Relaxed structures from a DFT study of gaseous CFI3; name: fluorotriiodomethane

They can include metastable forms and fragments. An ion may have rearranged or come apart. Learned potentials proposed many of the starting structures.

The neutral form of CFI3 (1 C, 1 F and 3 I atoms, singlet), relaxed in ωB97X-D3(BJ):
5
pbc="F F F"
C -0.089 -0.059 -0.08
F -0.991 -0.656 -0.892
I 1.795 -0.048 -1.061
I -0.741 1.926 0.302
I 0.025 -1.164 1.731

The cation of CFI3 (1 C, 1 F and 3 I atoms, charge +1, doublet), relaxed in ωB97X-D3(BJ):
5
pbc="F F F"
C -0.164 -0.186 -0.037
F -1.031 -0.714 -0.885
I 1.708 0.216 -1.004
I -0.485 1.925 0.168
I -0.028 -1.241 1.758

The anion of CFI3 (1 C, 1 F and 3 I atoms, charge -1, doublet), relaxed in ωB97X-D3(BJ):
5
pbc="F F F"
C -0.083 -0.055 -0.076
F -0.973 -0.635 -0.883
I 1.933 -0.079 -1.201
I -0.85 2.094 0.3
I -0.027 -1.325 1.86
